Relaxed surfaces of Y2O3 (Ia-3)

Miller indices refer to the conventional cell with roughly a = 10.6 Å. A slab's termination, or an adsorbate's site, needn't be the most stable one. Unless it was free, the lattice is the bulk crystal's, which may come from another functional.

A (111) slab (96 O and 64 Y atoms), relaxed in r2SCAN+rVV10:
160
Lattice="14.9683 0 0 7.4841 12.9629 0 0 0 26.5737" pbc="T T F"
O 14.994 2.096 7.723
O 9.286 11.893 7.723
O 20.625 11.937 7.723
O 3.82 1.942 8.044
O 11.376 2.337 8.044
O 7.256 8.683 8.044
O 7.295 2.222 8.174
O 9.396 5.207 8.174
O 12.948 5.197 8.211
O 5.761 5.534 8.174
O 18.962 8.614 8.211
O 12.995 12.114 8.211
Y 0 0 8.463
Y 9.366 2.999 8.533
Y 5.399 3.352 8.533
Y 7.688 6.611 8.533
Y 11.57 0.19 8.625
Y 1.864 2.848 8.625
Y 9.019 9.925 8.625
Y 7.382 0.08 8.785
Y 13.344 3.101 8.776
Y 11.208 6.353 8.785
Y 3.863 6.53 8.785
Y 20.579 10.006 8.776
Y 10.982 12.819 8.776
Y 14.652 6.297 9.037
Y 17.157 9.54 9.037
Y 13.096 10.088 9.037
O 16.632 7.319 9.155
O 12.991 7.863 9.155
O 15.282 10.744 9.155
O 9.466 0.756 9.379
O 3.406 4.387 9.379
O 9.581 7.82 9.379
O 15.326 4.255 9.57
O 10.991 10.526 9.57
O 18.589 11.145 9.57
O 1.695 1.033 9.774
O 13.226 0.951 9.774
O 7.532 10.978 9.774
O 5.77 3.243 10.7
O 9.275 3.375 10.7
O 7.408 6.345 10.7
O 7.153 0.074 10.959
O 11.328 6.157 10.959
O 3.972 6.731 10.959
O 12.949 3.523 11.096
O 20.411 9.453 11.096
O 11.544 12.95 11.096
O 14.687 6.535 11.225
O 16.934 9.452 11.225
O 13.284 9.939 11.225
Y 9.124 1.213 11.549
Y 3.972 4.455 11.549
Y 9.356 7.295 11.549
Y 16.823 7.236 11.581
Y 12.823 7.738 11.581
Y 15.259 10.952 11.581
Y 7.484 4.321 11.755
Y 14.948 4.274 11.772
Y 11.196 10.844 11.772
Y 18.761 10.808 11.772
Y 2.104 0.908 11.931
Y 5.573 1.356 11.947
Y 13.13 1.369 11.931
Y 11.007 4.148 11.947
Y 5.872 7.458 11.947
Y 7.218 10.686 11.931
O 15.221 2.12 12.304
O 9.194 11.684 12.304
O 20.49 12.122 12.304
O 16.987 5.128 12.437
O 10.916 8.651 12.437
O 17.002 12.147 12.437
O 10.993 1.919 12.536
O 3.65 2.483 12.536
O 7.809 8.561 12.536
O 7.558 2.302 12.814
O 5.699 5.266 12.814
O 9.195 5.395 12.814
O 13.257 7.568 13.76
O 16.754 7.697 13.76
O 14.894 10.661 13.76
O 14.643 4.402 14.038
O 18.803 10.48 14.038
O 11.459 11.044 14.038
O 5.45 0.816 14.137
O 11.536 4.312 14.137
O 5.465 7.835 14.137
O 1.962 0.841 14.269
O 13.259 1.279 14.269
O 7.231 10.843 14.269
Y 15.234 2.276 14.642
Y 16.58 5.505 14.626
Y 11.445 8.815 14.626
Y 9.323 11.594 14.642
Y 16.879 11.606 14.626
Y 20.348 12.055 14.642
Y 11.257 2.119 14.802
Y 3.691 2.155 14.802
Y 14.968 8.642 14.819
Y 7.505 8.689 14.802
Y 7.194 2.011 14.993
Y 9.63 5.224 14.993
Y 5.629 5.727 14.993
Y 13.096 5.668 15.025
Y 18.48 8.508 15.025
Y 13.328 11.75 15.025
O 9.168 3.024 15.348
O 5.519 3.511 15.348
O 7.765 6.428 15.348
O 10.908 0.013 15.478
O 2.041 3.51 15.478
O 9.503 9.44 15.478
O 18.48 6.231 15.615
O 11.125 6.806 15.615
O 15.3 12.889 15.615
O 15.045 6.618 15.874
O 13.177 9.588 15.874
O 16.683 9.72 15.874
O 14.921 1.985 16.799
O 20.757 11.93 16.799
O 9.227 12.012 16.799
O 3.864 1.818 17.004
O 11.462 2.437 17.004
O 7.127 8.708 17.004
O 12.872 5.143 17.195
O 19.047 8.576 17.195
O 12.986 12.207 17.195
O 7.17 2.219 17.419
O 9.462 5.1 17.419
O 5.821 5.644 17.419
Y 9.357 2.875 17.536
Y 5.295 3.422 17.536
Y 7.8 6.666 17.536
Y 11.471 0.144 17.798
Y 1.874 2.957 17.798
Y 18.59 6.433 17.789
Y 11.245 6.61 17.789
Y 9.108 9.862 17.798
Y 15.071 12.883 17.789
Y 13.434 3.038 17.949
Y 20.589 10.115 17.949
Y 10.882 12.773 17.949
Y 14.765 6.351 18.041
Y 17.054 9.611 18.041
Y 13.086 9.963 18.041
Y 0 0 18.11
O 9.457 0.848 18.363
O 3.49 4.348 18.363
O 16.692 7.429 18.4
O 9.505 7.766 18.363
O 13.056 7.756 18.4
O 15.157 10.741 18.4
O 15.197 4.279 18.53
O 11.076 10.625 18.53
O 18.632 11.021 18.53
O 1.828 1.026 18.85
O 13.166 1.07 18.85
O 7.459 10.867 18.85

A (332) slab (120 O and 80 Y atoms), relaxed in r2SCAN+rVV10 with the first 78 atoms held:
200
Lattice="14.9683 0 0 0 17.5518 0 0 0 27.2664" pbc="T T F"
Y 0 2.393 11.458
Y 7.484 2.393 11.458
O 0.319 6.701 11.509
O 11.545 15.569 11.552
Y 3.5 2.29 11.677
Y 1.629 16.857 11.802
O 9.51 3.299 11.977
O 5.449 12.113 12.163
O 13.252 12.586 12.218
Y 9.598 16.651 12.241
Y 5.613 17.064 12.168
Y 13.097 17.064 12.168
O 13.178 3.5 12.332
O 1.707 3.642 12.307
O 7.401 8.985 12.325
O 1.952 12.184 12.289
O 7.72 0.316 12.365
Y 0.243 13.666 12.366
O 3.978 9.397 12.509
O 11.143 0.721 12.566
O 11.31 8.853 12.606
Y 3.742 13.563 12.586
Y 11.226 13.563 12.586
O 3.506 0.176 12.662
O 0.083 0.589 12.847
O 9.274 6.074 12.84
O 14.732 9.257 12.806
Y 7.242 13.459 12.805
O 5.777 5.932 12.865
Y 12.855 10.475 12.931
O 5.532 14.941 12.883
Y 1.871 10.061 13.004
Y 9.355 10.061 13.004
O 9.2 14.539 12.954
O 2.035 15.013 13.009
O 12.942 6.275 13.195
Y 5.856 10.268 13.369
Y 3.985 7.284 13.495
O 10.907 11.557 13.619
O 7.165 2.873 13.663
Y 0 7.18 13.714
Y 7.484 7.18 13.714
O 4.061 2.804 13.809
O 7.803 11.488 13.766
Y 10.984 7.077 13.933
Y 9.113 4.092 14.059
O 2.026 8.086 14.233
Y 5.613 4.299 14.425
Y 13.097 4.299 14.425
O 12.933 16.9 14.42
Y 2.114 3.886 14.498
O 9.436 16.971 14.545
O 5.768 17.373 14.474
Y 7.727 0.901 14.623
O 0.236 5.103 14.622
O 5.694 8.287 14.589
O 9.191 8.429 14.563
O 14.885 13.772 14.581
Y 3.742 0.798 14.842
Y 11.226 0.798 14.842
O 3.659 5.508 14.823
O 11.462 14.184 14.766
O 10.99 4.963 14.919
O 3.826 13.64 14.862
Y 14.726 0.694 15.062
O 13.017 2.177 15.139
O 7.568 5.375 15.103
O 13.261 10.718 15.121
O 1.79 10.861 15.096
O 7.248 14.044 15.063
O 1.716 1.774 15.21
Y 5.371 15.262 15.187
O 9.519 2.248 15.265
Y 1.871 14.848 15.26
Y 9.355 14.848 15.26
O 5.458 11.062 15.452
Y 13.34 15.055 15.626
Y 11.469 12.071 15.751
O 13.236 3.012 7.629
O 1.888 2.54 7.783
O 5.44 2.597 7.787
O 7.508 17.037 7.878
Y 0.324 3.9 7.983
O 3.899 17.302 8.135
Y 3.781 3.949 8.166
O 11.321 16.979 8.217
Y 11.252 3.909 8.254
O 14.776 17.237 8.283
Y 12.902 0.864 8.442
Y 7.151 3.895 8.388
O 9.251 4.62 8.36
O 5.465 5.286 8.43
O 5.671 13.971 8.432
O 9.296 13.959 8.431
Y 1.909 0.463 8.531
O 1.909 5.309 8.469
Y 9.312 0.395 8.626
Y 5.856 0.686 8.754
O 12.993 14.228 8.851
Y 7.481 15.123 9
O 10.935 2.028 9.131
Y 4.103 15.32 9.096
O 7.832 1.924 9.311
O 7.271 10.857 9.279
Y 10.983 15.05 9.315
Y 14.858 15.244 9.266
O 3.972 10.806 9.461
Y 9.019 12.176 9.648
O 1.972 16.001 9.747
Y 5.617 12.259 9.816
O 12.934 7.387 10.037
Y 13.08 12.378 10.006
O 0.284 13.049 10.038
O 14.856 4.153 10.07
O 9.412 7.466 10.06
O 5.766 7.905 10.108
Y 2.182 11.872 10.101
O 5.734 16.28 10.105
O 9.192 16.383 10.082
O 11.479 4.629 10.243
Y 7.695 8.925 10.152
O 3.775 4.077 10.351
Y 11.191 8.687 10.432
Y 3.844 8.862 10.382
O 3.602 13.511 10.353
O 7.249 4.514 10.529
O 13.017 10.19 10.534
O 11.009 12.906 10.463
O 13.264 1.142 10.599
O 1.773 1.268 10.583
Y 9.321 5.337 10.633
Y 5.373 5.786 10.58
O 1.635 9.71 10.631
O 7.543 13.39 10.609
Y 1.887 5.299 10.687
Y 14.666 8.656 10.651
O 9.603 10.233 10.761
O 5.447 1.511 10.953
Y 13.348 5.512 11.105
Y 11.445 2.49 11.281
O 3.395 6.808 11.332
O 14.628 15.619 11.41
O 14.598 7.637 15.872
O 3.368 16.381 15.877
Y 0.048 11.921 16.024
Y 7.504 11.906 16.046
O 11.585 7.536 16.072
O 0.302 16.302 16.053
Y 3.564 11.798 16.289
Y 1.651 8.893 16.412
O 9.554 12.89 16.502
Y 13.098 9.165 16.601
O 5.382 4.187 16.677
Y 9.567 8.704 16.71
Y 5.623 9.031 16.659
O 7.419 1.022 16.822
O 13.301 4.658 16.798
Y 0.298 5.721 16.757
O 7.698 9.775 16.821
O 1.952 4.177 16.881
O 13.181 13.095 16.909
O 1.65 13.28 16.856
O 3.966 1.514 16.958
Y 11.096 5.531 17.026
Y 3.768 5.734 16.996
O 3.582 9.658 16.983
O 11.174 10.203 16.987
O 11.361 0.825 17.085
Y 12.774 2.509 17.326
Y 7.282 5.514 17.277
O 14.954 10.139 17.315
O 9.202 15.645 17.349
O 14.664 1.323 17.4
Y 1.886 2.028 17.407
O 1.989 6.932 17.384
O 5.571 6.927 17.43
O 5.762 15.625 17.365
O 9.225 6.618 17.457
Y 9.338 2.131 17.607
O 12.968 15.901 17.744
Y 5.952 2.273 17.772
O 10.981 3.574 17.956
O 7.141 12.685 18.025
O 7.728 3.569 18.132
Y 4.004 16.966 18.084
Y 0.141 16.726 18.181
O 3.946 12.537 18.325
Y 10.818 16.62 18.369
Y 8.982 13.784 18.544
Y 7.427 16.859 18.455
O 1.969 0.189 18.584
Y 5.618 13.988 18.8
Y 13.065 14.043 18.815
Y 2.206 13.667 18.903
O 9.293 0.421 19.01
O 5.672 0.512 19.018
O 0.157 14.713 19.209
O 3.615 15.129 19.231
O 11.029 14.517 19.299
O 7.47 14.96 19.572

A (332) slab (120 O and 80 Y atoms), relaxed in r2SCAN+rVV10 with the first 77 atoms held:
200
Lattice="14.9683 0 0 0 17.5518 0 0 0 27.5087" pbc="T T F"
O 5.768 17.373 11.541
Y 2.114 3.886 11.565
O 9.191 8.429 11.63
O 14.885 13.772 11.648
O 9.436 16.971 11.612
Y 7.727 0.901 11.69
O 0.236 5.103 11.689
O 5.694 8.287 11.656
O 11.462 14.184 11.833
Y 3.742 0.798 11.909
Y 11.226 0.798 11.909
O 3.659 5.508 11.89
O 3.826 13.64 11.929
O 10.99 4.963 11.986
Y 14.726 0.694 12.129
O 7.248 14.044 12.13
O 13.017 2.177 12.206
O 7.568 5.375 12.17
O 13.261 10.718 12.188
O 1.79 10.861 12.163
O 1.716 1.774 12.277
O 9.519 2.248 12.332
Y 1.871 14.848 12.327
Y 9.355 14.848 12.327
Y 5.371 15.262 12.254
O 5.458 11.062 12.519
Y 13.34 15.055 12.693
Y 11.469 12.071 12.818
O 3.423 16.344 12.943
O 14.649 7.659 12.986
Y 0 11.967 13.038
Y 7.484 11.967 13.038
O 11.545 7.591 13.132
O 0.319 16.275 13.089
Y 3.5 11.864 13.257
Y 1.629 8.879 13.382
O 9.51 12.872 13.557
O 5.449 4.135 13.743
Y 5.613 9.086 13.748
Y 13.097 9.086 13.748
O 13.252 4.608 13.798
Y 9.598 8.673 13.821
O 7.401 1.007 13.905
O 1.952 4.206 13.869
Y 0.243 5.688 13.947
O 7.72 9.89 13.946
O 13.178 13.074 13.912
O 1.707 13.216 13.887
O 3.978 1.419 14.089
O 11.143 10.295 14.146
O 11.31 0.875 14.186
Y 3.742 5.585 14.166
Y 11.226 5.585 14.166
O 3.506 9.75 14.242
O 14.732 1.279 14.386
Y 7.242 5.481 14.385
O 0.083 10.162 14.427
O 5.777 15.505 14.445
O 9.274 15.648 14.42
Y 12.855 2.497 14.511
O 9.2 6.561 14.534
O 5.532 6.963 14.463
Y 1.871 2.083 14.584
Y 9.355 2.083 14.584
O 2.035 7.035 14.589
O 12.942 15.849 14.775
Y 5.856 2.29 14.949
Y 3.985 16.857 15.075
O 10.907 3.579 15.2
O 7.165 12.446 15.243
O 7.803 3.51 15.346
Y 0 16.754 15.294
Y 7.484 16.754 15.294
O 4.061 12.377 15.389
Y 10.984 16.651 15.514
Y 9.113 13.666 15.639
O 2.026 0.107 15.813
O 1.747 1.125 7.759
O 13.172 1.164 7.757
O 5.468 1.55 8.171
Y 11.58 2.429 8.506
Y 0.004 2.284 8.599
O 14.728 15.553 8.592
Y 7.467 2.33 8.663
Y 3.387 2.163 8.781
O 11.448 15.542 8.761
O 9.478 3.08 8.9
Y 1.507 16.844 8.925
Y 13.088 16.963 9.123
O 7.757 0.254 9.321
O 1.92 12.207 9.349
O 13.245 12.522 9.292
Y 5.571 17.155 9.334
O 1.698 3.446 9.403
O 13.168 3.392 9.438
O 5.464 12.221 9.38
Y 9.671 16.59 9.426
O 7.487 9.083 9.455
Y 0.201 13.607 9.477
O 11.126 0.679 9.665
O 11.296 9.019 9.745
O 3.904 9.355 9.671
Y 11.357 13.579 9.731
O 3.483 0.137 9.758
Y 3.713 13.419 9.755
O 0.061 0.543 9.931
O 14.804 9.286 9.865
O 5.513 15.015 9.851
O 5.697 5.948 9.957
O 9.288 6.079 9.974
Y 12.902 10.416 10.036
Y 7.177 13.415 9.995
O 9.143 14.483 9.956
Y 1.892 10.072 10.104
O 2.1 14.988 10.074
Y 9.349 9.976 10.175
Y 5.843 10.232 10.326
O 13.001 6.388 10.476
Y 7.5 7.155 10.582
Y 4.076 7.332 10.615
O 7.166 2.821 10.679
O 10.883 11.63 10.687
O 4.085 2.752 10.879
Y 11.009 7.098 10.906
Y 14.894 7.235 10.859
O 7.841 11.543 10.87
Y 9.168 4.193 11.024
O 2.027 8.058 11.308
Y 13.11 4.372 11.443
Y 5.594 4.358 11.458
O 12.916 16.864 11.466
O 12.909 8.934 16.012
O 5.803 9.377 16.043
Y 5.626 13.851 15.982
Y 13.098 13.873 16.005
O 9.18 0.44 16.144
O 14.906 5.737 16.144
Y 2.161 13.409 16.05
O 5.697 0.29 16.172
O 9.408 8.943 16.204
Y 7.734 10.449 16.205
O 0.27 14.632 16.218
O 11.455 6.255 16.31
O 3.889 5.584 16.392
O 3.656 15.077 16.394
Y 3.788 10.263 16.504
Y 11.21 10.307 16.471
O 10.991 14.529 16.503
Y 5.311 7.252 16.644
O 1.763 2.838 16.657
O 13.269 2.751 16.671
O 7.196 6.072 16.724
Y 14.707 10.187 16.714
O 7.579 14.949 16.691
Y 9.365 6.773 16.751
O 1.743 11.323 16.805
O 9.513 11.845 16.803
O 12.95 11.783 16.752
Y 1.879 6.843 16.918
O 5.512 3.09 17.025
Y 13.437 6.965 17.133
O 3.496 8.287 17.258
Y 11.473 4.105 17.432
Y 7.593 3.893 17.486
O 0.261 8.259 17.459
O 14.608 17.162 17.458
O 11.555 17.123 17.622
Y 3.401 3.792 17.665
Y 0.005 4.007 17.752
O 9.46 4.898 17.889
Y 1.629 0.909 18.001
Y 13.107 1.197 18.127
Y 5.613 1.072 18.234
O 5.431 13.726 18.206
Y 9.578 0.74 18.296
O 1.829 5.135 18.327
O 13.176 5.171 18.33
Y 0.299 15.26 18.326
O 7.407 10.693 18.38
O 13.278 14.271 18.399
O 7.678 1.891 18.476
O 2.022 13.722 18.451
O 3.6 1.767 18.618
O 11.157 2.19 18.559
Y 11.134 15.138 18.604
Y 3.768 15.303 18.555
O 11.199 10.527 18.682
O 3.97 11.082 18.689
O 14.956 2.074 18.87
O 14.759 11.162 18.929
Y 1.873 11.648 18.918
Y 12.759 12.058 18.927
Y 7.316 15.106 18.874
O 2.024 16.48 18.945
Y 9.372 11.762 18.993
O 5.59 16.493 18.988
O 9.217 16.214 19.053
Y 5.943 11.904 19.223
O 10.895 13.204 19.513
O 7.688 13.136 19.773

A (110) slab (48 O and 32 Y atoms), relaxed in r2SCAN+rVV10 with the first 33 atoms held:
80
Lattice="9.1662 0 0 -3.0554 8.6419 0 0 0 28.959" pbc="T T F"
Y 4.385 2.961 11.635
Y -1.726 7.282 11.635
O 6.585 3.384 11.715
O 2.06 3.058 11.79
O -0.474 5.403 11.799
Y 7.44 1.22 11.877
O -0.727 8.554 13.186
O 2.06 6.438 13.27
Y 4.385 6.621 13.263
O -0.474 2.302 13.422
Y 4.583 0 13.506
Y -1.528 4.321 13.506
O 6.585 6.34 13.589
Y 1.726 2.02 13.748
O 4.051 2.203 13.741
O 6.838 0.088 13.825
Y -1.33 7.422 15.134
O 6.585 3.239 15.213
O 4.051 5.584 15.222
O -0.474 5.258 15.296
Y 7.836 1.36 15.377
Y 1.726 5.681 15.377
O 0.859 0.806 15.541
O 2.06 3.466 15.457
O 0.859 7.841 15.532
Y 4.385 3.381 15.619
O 3.914 8.637 16.928
Y 7.44 4.461 17.005
O -2.328 6.714 17.012
O 3.783 1.84 17.164
Y 1.528 2.16 17.248
Y 4.583 6.481 17.248
O -0.727 2.481 17.331
O 0.943 1.338 7.776
Y 4.912 3.13 7.831
O 0.369 7.336 7.805
O 5.636 1.06 7.873
Y 7.867 1.368 8.029
O 3.819 5.039 8.003
O 6.948 3.513 8.109
Y 1.742 5.714 8.05
Y -1.737 7.827 8.212
O 5.192 7.91 8.184
Y 4.403 0.133 9.415
O 0.864 4.341 9.407
O 3.807 2.413 9.531
Y 1.536 2.185 9.725
O 6.862 6.178 9.692
Y 4.633 6.464 9.671
O 2.342 6.779 9.819
O 8.464 1.968 10.049
Y -1.331 4.214 10.007
O 2.178 0.04 10.059
O 5.239 0.777 11.448
Y 1.745 5.255 11.428
O 5.252 7.825 11.471
O 4.043 5.168 11.556
O 2.329 6.249 17.507
Y 1.741 8.495 17.455
O 5.244 4.312 17.584
Y 7.861 0.972 18.893
O 0.984 0.86 19
O 2.187 3.517 18.993
O -0.826 5.157 18.951
Y -1.706 7.304 19.137
Y 4.363 2.958 19.204
O 5.138 7.371 19.244
O 0.52 7.706 19.241
O 5.628 1.074 19.29
Y 1.4 5.563 19.519
O 5.368 4.306 20.616
O 8.18 2.187 20.67
Y 1.287 2.379 20.688
Y 4.609 0.032 20.831
Y -1.476 4.347 20.867
O 3.356 1.75 21.01
O 2.712 6.791 20.956
Y 4.871 6.293 21.057
O 0.667 4.387 21.242
O -2.128 6.528 21.181

A (312) slab (96 O and 64 Y atoms), relaxed in r2SCAN+rVV10 with the first 68 atoms held:
160
Lattice="9.1662 0 0 3.0554 22.8644 0 0 0 28.1116" pbc="T T F"
O 3.914 19.907 11.727
O 9.893 10.637 11.801
Y 10.496 16.279 11.856
O 2.581 4.952 11.975
O 8.171 16.145 11.981
O 11.494 22.345 11.984
Y 7.638 10.616 12.131
Y 4.583 22.048 12.131
O 7.106 5.086 12.281
O 3.529 16.279 12.287
O 6.838 21.751 12.278
Y 4.781 4.952 12.406
O 2.196 1.324 12.535
O 5.384 10.594 12.462
O 9.64 6.832 12.715
Y 4.781 18.109 12.747
O 5.116 7.164 12.751
O 3.529 12.818 12.806
O 6.97 18.686 12.773
Y 7.44 7.206 12.93
Y 4.385 1.013 13.022
Y 10.496 12.445 13.022
O 8.171 12.62 13.075
Y 1.33 8.93 13.27
O 10.025 20.202 13.307
O 5.384 2.991 13.362
Y 7.638 3.266 13.545
Y 4.583 14.699 13.545
O 0.727 3.542 13.729
O 8.307 9.195 13.783
Y 7.836 20.468 13.82
O 10.161 16.777 14.016
Y 1.726 5.52 14.069
Y 7.836 16.952 14.069
Y 10.892 22.191 14.161
O 2.196 10.711 14.318
Y 4.385 11.289 14.344
O 5.637 16.579 14.285
O 4.051 22.233 14.339
O 8.692 22.565 14.376
O 3.914 5.208 14.556
O 3.783 18.803 14.629
Y 1.33 1.58 14.685
O 8.171 1.446 14.81
O 2.328 7.646 14.813
O 5.637 13.118 14.804
Y 4.583 7.349 14.96
Y 10.694 18.781 14.96
O 3.529 1.581 15.115
O 6.838 7.052 15.106
O 10.161 13.252 15.11
Y 7.836 13.118 15.235
O 8.439 18.76 15.29
O 5.252 9.49 15.364
O 3.529 14.998 15.544
Y 4.781 3.41 15.575
O 6.97 3.987 15.601
O 8.171 15.33 15.58
O 6.585 20.984 15.634
Y 10.496 15.371 15.759
Y 7.44 9.179 15.85
Y 4.385 20.611 15.85
O 11.226 20.786 15.904
O 0.859 5.503 16.136
Y 4.385 17.095 16.099
O 8.439 11.157 16.19
Y 4.583 0 16.374
Y 1.528 11.432 16.374
O 3.939 4.032 7.636
O 6.872 10.135 7.941
Y 4.835 9.836 8.058
Y 1.929 4.331 8.319
O 3.996 0.425 8.378
Y 1.818 0.601 8.637
Y 4.883 5.737 8.587
Y 8.026 12.006 8.594
O 8.961 0.436 8.724
O 7.106 6.072 8.74
O 10.089 11.669 8.802
O 2.763 6.177 8.938
O 6.831 2.568 9.02
O 5.136 8.083 9.017
Y 4.714 2.375 9.125
Y 7.55 8.095 9.083
O 8.453 14.02 9.131
Y 10.732 13.904 9.394
O 2.29 2.562 9.504
O 9.655 8.296 9.474
O 3.752 13.565 9.514
O 7.009 19.729 9.647
Y 4.969 19.66 9.745
O 3.944 10.508 9.805
O 2.229 15.903 9.753
O 5.136 21.788 9.937
O 9.673 4.749 9.954
Y 1.682 9.973 10.011
O 9.654 21.49 10.043
Y 7.562 21.934 10.071
Y 7.477 4.248 10.163
Y 7.52 0.751 10.255
O 5.128 4.486 10.255
Y 4.282 15.673 10.283
O 6.997 11.966 10.449
O 5.397 17.585 10.424
Y 1.531 6.555 10.72
Y 7.742 18.067 10.835
O 5.21 1.063 10.894
Y 4.768 12.347 10.993
O 9.878 18.241 11.034
O 7.079 8.626 11.142
Y 4.786 8.756 11.296
Y 7.839 14.059 11.317
Y 10.788 20.272 11.337
O 8.351 2.575 11.465
O 2.609 8.495 11.462
O 10.145 14.012 11.472
O 5.637 14.349 11.542
Y 1.322 3.111 11.552
Y 7.864 5.682 16.583
O 3.854 11.745 16.574
O 11.341 17.376 16.568
O 0.949 2.165 16.798
Y 4.829 13.76 16.829
O 5.423 18.791 16.885
Y 7.807 2.168 16.971
Y 1.756 7.463 17.037
O 5.611 1.964 17.097
O 4.15 7.505 17.148
O 8.664 7.889 17.227
Y 7.451 19.513 17.164
O 2.234 9.555 17.318
O 3.72 4.069 17.424
Y 4.343 9.719 17.408
O 6.982 13.352 17.402
O 8.739 21.28 17.448
O 5.427 15.683 17.515
Y 7.644 15.675 17.681
O 3.978 21.592 17.717
O 9.817 15.372 17.85
Y 1.465 4.068 17.928
Y 10.883 21.304 18.032
O 3.454 0.496 18.191
O 8.371 4.106 18.198
O 6.554 9.79 18.214
O 8.245 17.685 18.179
O 6.524 6.26 18.342
Y 7.95 11.665 18.273
O 9.912 11.934 18.347
Y 1.305 0.693 18.456
O 8.192 0.67 18.458
Y 10.356 17.527 18.506
Y 4.278 5.755 18.607
O 2.156 6.102 18.691
Y 4.236 2.366 18.865
O 10.83 19.438 19.041
Y 7.576 7.956 19.104
O 2.143 2.646 19.388
O 5.255 4.188 19.876
Y 7.276 4.814 19.925
O 7.853 6.675 20.683
